Relaxed structures from a DFT study of B on Ge's site at the 90° Shockley partial in Ge (Fd-3m)

They can include metastable forms and reference structures, such as a clean host or a free molecule. Learned potentials proposed many of the starting structures, and made any amorphous part.

The defect in the dipole's cell (BGe575, charge +1), relaxed in r2SCAN:
576
Lattice="19.6782 -19.7375 0.0104 21.9969 19.7375 -0.0297 0 0 16.0607" pbc="T T T"
Ge 20.495 -16.853 0.014
Ge 22.781 -16.017 0.013
Ge 15.723 -13.571 0.01
Ge 22.69 -13.553 0.008
Ge 18.041 -12.741 0.011
Ge 24.972 -12.684 0.006
Ge 11.005 -10.303 0.013
Ge 18.014 -10.271 0.008
Ge 24.953 -10.235 0.002
Ge 20.336 -9.451 0.005
Ge 20.372 -6.984 0.007
Ge 27.293 -6.958 -0.006
Ge 15.728 -6.161 0.001
Ge 22.696 -6.161 0.002
Ge 8.614 -6.147 0.008
Ge 29.604 -6.132 0.015
Ge 36.307 -3.788 -0.009
Ge 15.834 -3.689 0.003
Ge 22.81 -3.695 0.004
Ge 29.699 -3.669 0.029
Ge 3.829 -2.88 0.021
Ge 18.206 -2.879 0.001
Ge 25.141 -2.874 -0.005
Ge 18.526 -0.424 0.009
Ge 1.116 0.412 0.031
Ge 35.516 2.807 0.001
Ge 7.67 2.92 -0.004
Ge 21.158 2.872 0
Ge 14.359 3.021 0.016
Ge 30.63 3.579 0.049
Ge 23.505 3.699 -0.003
Ge 37.815 3.699 -0.006
Ge 16.662 3.766 0.003
Ge 30.647 6.079 0.014
Ge 16.722 6.205 0.007
Ge 23.615 6.164 -0.002
Ge 32.991 6.93 -0.014
Ge 19.029 7.006 -0.002
Ge 25.957 6.97 -0.002
Ge 25.987 9.442 -0.003
Ge 12.157 9.463 -0.014
Ge 19.049 9.458 0.002
Ge 14.458 10.259 0.022
Ge 21.354 10.279 -0.007
Ge 28.32 10.254 0.009
Ge 21.315 12.741 -0.008
Ge 28.293 12.734 -0.005
Ge 16.718 13.513 -0.011
Ge 23.622 13.561 -0.011
Ge 23.52 16.025 -0.013
Ge 18.886 16.829 -0.011
Ge 3.484 -0.414 0.082
Ge 7.947 0.45 0.073
Ge 14.429 12.693 0.056
Ge 31.979 -2.716 0.216
Ge 13.927 0.642 0.275
B 32.504 -0.684 0.686
Ge 11.604 0.649 1.304
Ge 34.535 -0.646 1.594
Ge 11.041 3.002 1.842
Ge 12.197 -6.086 1.942
Ge 12.234 -3.58 1.876
Ge 28.893 -0.454 1.928
Ge 24.348 0.406 1.932
Ge 8.713 7.072 1.938
Ge 17.032 -16.858 2.02
Ge 19.329 -16.02 2.023
Ge 19.223 -13.558 2.016
Ge 26.119 -13.522 1.998
Ge 14.495 -12.799 2.015
Ge 21.528 -12.733 2.013
Ge 14.497 -10.301 2.008
Ge 21.497 -10.271 2.009
Ge 28.374 -10.241 1.981
Ge 16.834 -9.465 2.017
Ge 30.688 -9.485 1.999
Ge 9.839 -9.442 2.023
Ge 23.802 -9.436 2.01
Ge 30.678 -7.066 2.002
Ge 16.873 -6.984 2.021
Ge 23.837 -6.981 2.008
Ge 9.844 -6.931 2.012
Ge 19.217 -6.17 2.015
Ge 26.147 -6.162 2
Ge 5.033 -3.691 2.034
Ge 19.33 -3.699 2.021
Ge 26.251 -3.709 2.002
Ge 35.188 -2.984 2
Ge 21.679 -2.874 2.008
Ge 28.562 -2.905 2.029
Ge 7.356 -2.829 2.043
Ge 14.678 -2.817 1.988
Ge 21.976 -0.416 1.99
Ge 17.494 0.423 2.04
Ge 39.351 0.412 1.99
Ge 4.259 2.889 2.014
Ge 17.721 2.882 2.016
Ge 24.666 2.862 1.992
Ge 34.161 3.53 1.987
Ge 27.059 3.642 1.984
Ge 20.043 3.703 2.01
Ge 6.506 3.77 1.98
Ge 13.272 3.899 1.997
Ge 34.154 6.047 1.986
Ge 27.132 6.125 1.995
Ge 20.15 6.164 2.008
Ge 13.298 6.306 2.011
Ge 29.494 6.913 2.037
Ge 15.609 7.038 2.015
Ge 22.47 6.991 2.004
Ge 29.51 9.419 2.015
Ge 15.609 9.468 2.027
Ge 22.504 9.457 2.005
Ge 17.905 10.281 2.009
Ge 24.826 10.275 2.002
Ge 17.862 12.729 2.007
Ge 24.798 12.745 2.001
Ge 20.153 13.554 2.001
Ge 27.119 13.575 2.003
Ge 20.045 16.008 1.993
Ge 22.328 16.844 1.993
Ge 22.002 19.309 2.002
Ge 32.96 -6.261 2.087
Ge 32.935 -3.84 2.144
Ge 15.179 -0.384 2.087
Ge 4.663 0.433 2.087
Ge 31.734 2.68 2.081
Ge 7.078 -0.356 2.196
Ge 31.286 0.205 2.163
Ge 11.74 -0.357 3.608
Ge 35.651 0.309 3.727
Ge 11.13 -2.767 3.91
Ge 38.106 -0.438 3.91
Ge 27.719 0.375 3.899
Ge 9.886 3.856 3.863
Ge 9.869 6.282 3.922
Ge 20.502 -16.851 4.03
Ge 22.785 -16.012 4.031
Ge 15.712 -13.594 4.016
Ge 22.682 -13.556 4.022
Ge 18.033 -12.757 4.02
Ge 24.972 -12.727 4.016
Ge 11.003 -10.313 4.025
Ge 18.014 -10.286 4.019
Ge 24.935 -10.278 4.014
Ge 20.336 -9.461 4.016
Ge 27.23 -9.461 3.997
Ge 13.33 -9.435 4.007
Ge 20.376 -6.994 4.017
Ge 27.236 -7.031 4.008
Ge 13.349 -6.929 3.985
Ge 29.546 -6.298 4.009
Ge 22.697 -6.163 4.013
Ge 8.684 -6.06 4.03
Ge 15.71 -6.133 4.025
Ge 29.579 -3.893 4.019
Ge 22.813 -3.701 4.011
Ge 36.312 -3.749 4.028
Ge 15.79 -3.649 4.035
Ge 8.67 -3.536 4.024
Ge 3.801 -2.89 4.032
Ge 18.184 -2.863 4.029
Ge 25.137 -2.878 4.001
Ge 3.468 -0.423 4.037
Ge 25.393 -0.421 3.964
Ge 1.14 0.421 4.011
Ge 20.881 0.414 4.033
Ge 28.179 2.806 4.024
Ge 35.463 2.794 3.962
Ge 14.294 2.91 3.982
Ge 21.172 2.873 4.014
Ge 7.618 3.02 4.014
Ge 16.606 3.712 4.018
Ge 23.521 3.695 4.001
Ge 37.785 3.669 3.983
Ge 16.699 6.169 4.021
Ge 23.628 6.166 4.007
Ge 32.995 6.914 4.004
Ge 19.011 6.983 4.013
Ge 25.973 6.975 4
Ge 12.159 7.077 4.015
Ge 19.038 9.438 4.012
Ge 12.149 9.498 4.019
Ge 26.006 9.457 4.005
Ge 14.463 10.259 4.038
Ge 21.343 10.268 4.012
Ge 28.345 10.288 4.013
Ge 21.306 12.73 4.009
Ge 28.34 12.787 4.006
Ge 16.71 13.54 4.016
Ge 23.612 13.551 4.006
Ge 23.5 16.012 3.999
Ge 18.888 16.853 3.992
Ge 18.507 -0.407 4.088
Ge 14.034 0.447 4.065
Ge 30.63 3.521 4.115
Ge 30.653 6.039 4.063
Ge 14.437 12.686 4.065
Ge 31.817 -3.013 4.183
Ge 8.043 0.63 4.3
Ge 31.291 -0.639 4.598
Ge 10.355 0.639 5.341
Ge 28.977 -0.635 5.711
Ge 34.887 -0.442 5.925
Ge 39.311 0.401 5.92
Ge 10.92 2.982 5.872
Ge 16.998 -16.868 6.025
Ge 19.306 -16.034 6.033
Ge 19.211 -13.569 6.032
Ge 26.117 -13.507 6.038
Ge 14.542 -12.75 6.024
Ge 21.518 -12.745 6.03
Ge 14.521 -10.269 6.012
Ge 21.486 -10.282 6.028
Ge 28.381 -10.253 6.001
Ge 9.838 -9.451 6.035
Ge 16.853 -9.451 6.023
Ge 23.791 -9.455 6.02
Ge 30.683 -9.456 6.037
Ge 16.889 -6.978 6.021
Ge 23.818 -7.002 6.023
Ge 30.677 -7.033 6.043
Ge 9.844 -6.944 6.033
Ge 19.23 -6.167 6.022
Ge 26.124 -6.196 6.014
Ge 12.191 -6.095 6.009
Ge 26.198 -3.755 6.016
Ge 5.016 -3.712 6.029
Ge 19.348 -3.702 6.023
Ge 12.22 -3.59 5.985
Ge 28.503 -3.006 5.999
Ge 21.696 -2.873 6.019
Ge 35.165 -2.912 6.028
Ge 7.319 -2.823 6.02
Ge 22.01 -0.418 6.028
Ge 24.354 0.416 6.001
Ge 4.263 2.901 6.029
Ge 17.707 2.877 6.029
Ge 24.651 2.873 6.017
Ge 34.303 3.648 6.011
Ge 13.231 3.746 5.998
Ge 20.04 3.695 6.018
Ge 27.024 3.676 6.013
Ge 6.517 3.793 6.043
Ge 27.119 6.147 6.017
Ge 34.222 6.128 6.008
Ge 13.265 6.193 6.008
Ge 20.147 6.161 6.021
Ge 29.478 6.937 6.041
Ge 8.729 7.05 5.958
Ge 15.573 6.996 6.028
Ge 22.472 6.981 6.015
Ge 15.59 9.44 6.043
Ge 22.503 9.447 6.017
Ge 29.504 9.432 6.024
Ge 17.894 10.253 6.017
Ge 24.826 10.262 6.014
Ge 17.86 12.701 6.01
Ge 24.792 12.732 6.01
Ge 20.145 13.557 6.012
Ge 27.112 13.556 6.012
Ge 20.045 16.02 6.004
Ge 22.333 16.85 6.005
Ge 22.009 19.319 5.972
Ge 32.979 -6.262 6.091
Ge 14.633 -2.816 6.067
Ge 6.798 -0.384 6.131
Ge 4.493 0.43 6.07
Ge 17.322 0.429 6.096
Ge 31.982 2.778 6.132
Ge 32.95 -3.842 6.154
Ge 14.896 -0.346 6.204
Ge 32.6 0.364 6.405
Ge 10.225 -0.39 7.622
Ge 27.997 0.335 7.837
Ge 10.852 -2.804 7.917
Ge 36.031 0.381 7.908
Ge 9.888 3.843 7.913
Ge 20.49 -16.855 8.043
Ge 22.776 -16.02 8.043
Ge 15.724 -13.567 8.04
Ge 22.685 -13.557 8.038
Ge 18.043 -12.74 8.041
Ge 24.967 -12.693 8.036
Ge 11.007 -10.304 8.044
Ge 18.015 -10.269 8.038
Ge 24.942 -10.246 8.032
Ge 13.341 -9.459 8.022
Ge 20.337 -9.45 8.036
Ge 27.245 -9.429 8.008
Ge 13.376 -6.969 8
Ge 20.374 -6.983 8.037
Ge 27.268 -6.986 8.024
Ge 15.729 -6.161 8.031
Ge 22.699 -6.16 8.032
Ge 29.575 -6.185 8.046
Ge 8.615 -6.149 8.039
Ge 36.313 -3.791 8.01
Ge 8.528 -3.67 8.029
Ge 15.836 -3.689 8.033
Ge 22.815 -3.695 8.033
Ge 3.827 -2.879 8.05
Ge 18.209 -2.879 8.03
Ge 25.15 -2.873 8.023
Ge 18.531 -0.424 8.037
Ge 25.557 -0.43 7.952
Ge 38.331 -0.433 7.982
Ge 20.868 0.415 8.012
Ge 28.221 2.806 7.985
Ge 35.511 2.818 8.027
Ge 7.669 2.92 8.026
Ge 21.162 2.871 8.029
Ge 14.358 3.023 8.046
Ge 23.51 3.697 8.025
Ge 37.815 3.702 8.022
Ge 16.661 3.77 8.034
Ge 30.654 6.076 8.044
Ge 16.72 6.21 8.038
Ge 23.618 6.162 8.027
Ge 9.862 6.267 7.967
Ge 32.998 6.927 8.016
Ge 12.162 7.042 8.011
Ge 19.028 7.008 8.027
Ge 25.961 6.967 8.027
Ge 25.989 9.439 8.026
Ge 12.156 9.465 8.018
Ge 19.047 9.46 8.03
Ge 28.325 10.244 8.037
Ge 21.353 10.281 8.023
Ge 21.312 12.743 8.02
Ge 28.295 12.728 8.025
Ge 16.719 13.51 8.015
Ge 23.62 13.563 8.018
Ge 23.517 16.027 8.015
Ge 18.889 16.834 8.014
Ge 29.61 -3.739 8.056
Ge 3.476 -0.414 8.11
Ge 1.105 0.411 8.057
Ge 7.946 0.45 8.104
Ge 30.629 3.573 8.072
Ge 14.458 10.26 8.057
Ge 14.429 12.693 8.092
Ge 31.919 -2.984 8.196
Ge 13.927 0.643 8.305
Ge 32.473 -0.64 8.708
Ge 11.604 0.65 9.335
Ge 34.785 -0.63 9.74
Ge 12.234 -3.581 9.906
Ge 11.041 3.003 9.873
Ge 19.222 -13.558 10.047
Ge 26.119 -13.522 10.029
Ge 14.497 -12.799 10.047
Ge 21.527 -12.734 10.044
Ge 14.497 -10.301 10.039
Ge 21.496 -10.271 10.041
Ge 28.374 -10.241 10.013
Ge 16.834 -9.466 10.048
Ge 30.689 -9.484 10.034
Ge 23.801 -9.437 10.041
Ge 30.68 -7.063 10.042
Ge 23.835 -6.981 10.041
Ge 9.844 -6.933 10.042
Ge 19.218 -6.17 10.045
Ge 26.145 -6.164 10.034
Ge 12.197 -6.088 9.973
Ge 26.246 -3.708 10.038
Ge 35.216 -3.017 10.04
Ge 21.682 -2.874 10.038
Ge 14.678 -2.817 10.017
Ge 21.98 -0.417 10.015
Ge 28.839 -0.446 9.998
Ge 24.355 0.403 9.957
Ge 39.344 0.415 10.024
Ge 4.257 2.889 10.044
Ge 17.722 2.883 10.044
Ge 24.669 2.859 10.022
Ge 34.167 3.526 10.031
Ge 27.063 3.639 10.018
Ge 20.044 3.703 10.037
Ge 6.505 3.77 10.011
Ge 13.272 3.9 10.028
Ge 34.155 6.047 10.022
Ge 27.135 6.122 10.025
Ge 20.15 6.165 10.036
Ge 13.297 6.308 10.043
Ge 15.607 7.043 10.049
Ge 22.471 6.99 10.032
Ge 8.714 7.072 9.969
Ge 29.512 9.411 10.047
Ge 22.503 9.457 10.033
Ge 17.905 10.281 10.039
Ge 24.826 10.275 10.031
Ge 17.862 12.728 10.038
Ge 24.796 12.746 10.03
Ge 20.152 13.556 10.032
Ge 27.119 13.574 10.031
Ge 20.045 16.011 10.023
Ge 22.328 16.846 10.023
Ge 21.997 19.311 10.035
Ge 17.028 -16.855 10.052
Ge 19.327 -16.02 10.054
Ge 9.84 -9.445 10.055
Ge 16.873 -6.984 10.051
Ge 32.97 -6.268 10.139
Ge 5.032 -3.691 10.063
Ge 19.332 -3.699 10.05
Ge 28.559 -2.908 10.079
Ge 7.354 -2.829 10.073
Ge 15.18 -0.384 10.115
Ge 4.656 0.433 10.117
Ge 17.495 0.423 10.066
Ge 29.5 6.902 10.074
Ge 15.607 9.475 10.065
Ge 32.945 -3.843 10.215
Ge 7.074 -0.356 10.227
Ge 31.715 2.753 10.154
Ge 31.136 0.342 10.5
Ge 11.741 -0.357 11.637
Ge 11.13 -2.767 11.94
Ge 35.708 0.343 11.869
Ge 9.886 3.857 11.894
Ge 24.973 -12.726 12.047
Ge 24.936 -10.277 12.045
Ge 20.336 -9.461 12.048
Ge 27.231 -9.459 12.029
Ge 13.33 -9.436 12.039
Ge 20.375 -6.995 12.048
Ge 27.237 -7.028 12.041
Ge 13.349 -6.929 12.016
Ge 29.548 -6.293 12.049
Ge 22.695 -6.164 12.046
Ge 22.809 -3.704 12.044
Ge 25.132 -2.882 12.041
Ge 25.357 -0.423 12.009
Ge 38.135 -0.438 11.974
Ge 1.133 0.42 12.047
Ge 27.668 0.382 11.96
Ge 35.468 2.816 12.017
Ge 14.294 2.91 12.011
Ge 21.171 2.873 12.043
Ge 7.618 3.02 12.045
Ge 16.607 3.711 12.047
Ge 23.52 3.694 12.03
Ge 37.793 3.677 12.021
Ge 23.628 6.165 12.035
Ge 9.87 6.283 11.954
Ge 32.993 6.912 12.043
Ge 19.011 6.983 12.042
Ge 25.973 6.974 12.03
Ge 12.159 7.078 12.047
Ge 19.039 9.439 12.042
Ge 26.006 9.457 12.033
Ge 21.344 10.268 12.042
Ge 28.344 10.289 12.042
Ge 21.306 12.73 12.039
Ge 28.34 12.787 12.034
Ge 23.611 13.551 12.035
Ge 23.499 16.013 12.031
Ge 18.894 16.849 12.029
Ge 20.501 -16.85 12.061
Ge 22.785 -16.012 12.062
Ge 15.714 -13.589 12.051
Ge 22.682 -13.556 12.053
Ge 18.035 -12.755 12.053
Ge 11.003 -10.314 12.058
Ge 18.014 -10.285 12.051
Ge 8.683 -6.059 12.06
Ge 15.71 -6.134 12.056
Ge 29.579 -3.885 12.069
Ge 36.327 -3.769 12.075
Ge 15.79 -3.65 12.064
Ge 8.67 -3.536 12.053
Ge 3.8 -2.889 12.062
Ge 18.184 -2.864 12.058
Ge 3.463 -0.423 12.069
Ge 18.506 -0.408 12.115
Ge 14.035 0.446 12.094
Ge 20.88 0.414 12.059
Ge 28.175 2.809 12.066
Ge 30.648 6.048 12.121
Ge 16.7 6.167 12.051
Ge 12.151 9.5 12.054
Ge 14.462 10.266 12.081
Ge 14.436 12.696 12.125
Ge 16.717 13.526 12.056
Ge 31.807 -2.985 12.248
Ge 30.629 3.532 12.214
Ge 8.043 0.63 12.329
Ge 31.27 -0.633 12.847
Ge 10.356 0.639 13.37
Ge 28.912 -0.634 13.777
Ge 10.921 2.981 13.901
Ge 14.516 -10.276 14.044
Ge 28.385 -10.247 14.033
Ge 26.123 -6.197 14.049
Ge 12.191 -6.094 14.039
Ge 12.221 -3.59 14.014
Ge 7.319 -2.822 14.05
Ge 34.845 -0.459 14.003
Ge 24.326 0.421 14.041
Ge 39.315 0.401 13.984
Ge 13.232 3.744 14.028
Ge 20.04 3.695 14.047
Ge 34.211 6.112 14.045
Ge 13.266 6.191 14.038
Ge 22.472 6.98 14.044
Ge 8.73 7.055 13.989
Ge 22.503 9.447 14.046
Ge 24.826 10.262 14.043
Ge 17.865 12.696 14.05
Ge 24.792 12.733 14.04
Ge 20.148 13.555 14.045
Ge 27.112 13.557 14.041
Ge 20.048 16.017 14.042
Ge 22.334 16.85 14.04
Ge 22.011 19.318 14.017
Ge 17.002 -16.868 14.064
Ge 19.309 -16.034 14.066
Ge 19.212 -13.569 14.064
Ge 26.119 -13.504 14.069
Ge 14.534 -12.759 14.058
Ge 21.519 -12.744 14.061
Ge 21.486 -10.282 14.059
Ge 16.849 -9.454 14.055
Ge 23.791 -9.455 14.052
Ge 9.837 -9.448 14.065
Ge 30.686 -9.447 14.07
Ge 16.885 -6.981 14.052
Ge 23.817 -7.004 14.056
Ge 30.684 -7.023 14.081
Ge 9.843 -6.942 14.063
Ge 19.227 -6.169 14.053
Ge 32.972 -6.213 14.142
Ge 26.194 -3.76 14.055
Ge 5.016 -3.711 14.059
Ge 19.343 -3.704 14.054
Ge 28.497 -3.012 14.055
Ge 21.69 -2.874 14.051
Ge 35.174 -2.918 14.06
Ge 14.633 -2.816 14.097
Ge 21.991 -0.419 14.062
Ge 4.495 0.431 14.1
Ge 17.323 0.428 14.125
Ge 4.264 2.902 14.059
Ge 17.708 2.875 14.058
Ge 24.643 2.876 14.05
Ge 34.283 3.627 14.063
Ge 27.016 3.679 14.051
Ge 6.518 3.795 14.074
Ge 20.147 6.161 14.05
Ge 27.115 6.151 14.05
Ge 15.574 6.991 14.059
Ge 29.469 6.954 14.083
Ge 15.592 9.434 14.076
Ge 29.499 9.444 14.058
Ge 17.896 10.249 14.051
Ge 32.934 -3.778 14.247
Ge 6.799 -0.383 14.16
Ge 14.897 -0.347 14.233
Ge 31.986 2.683 14.226
Ge 32.581 0.241 14.761
Ge 10.226 -0.39 15.651
Ge 10.853 -2.804 15.947
Ge 27.954 0.337 15.882
Ge 9.889 3.843 15.942
Ge 27.257 -9.408 16.038
Ge 13.375 -6.969 16.03
Ge 25.53 -0.427 15.986
Ge 38.303 -0.442 16.033
Ge 20.86 0.416 16.049
Ge 35.993 0.362 15.97
Ge 28.218 2.807 16.018
Ge 9.862 6.266 15.997
Ge 12.163 7.04 16.04
Ge 13.339 -9.459 16.053
Ge 8.529 -3.669 16.059
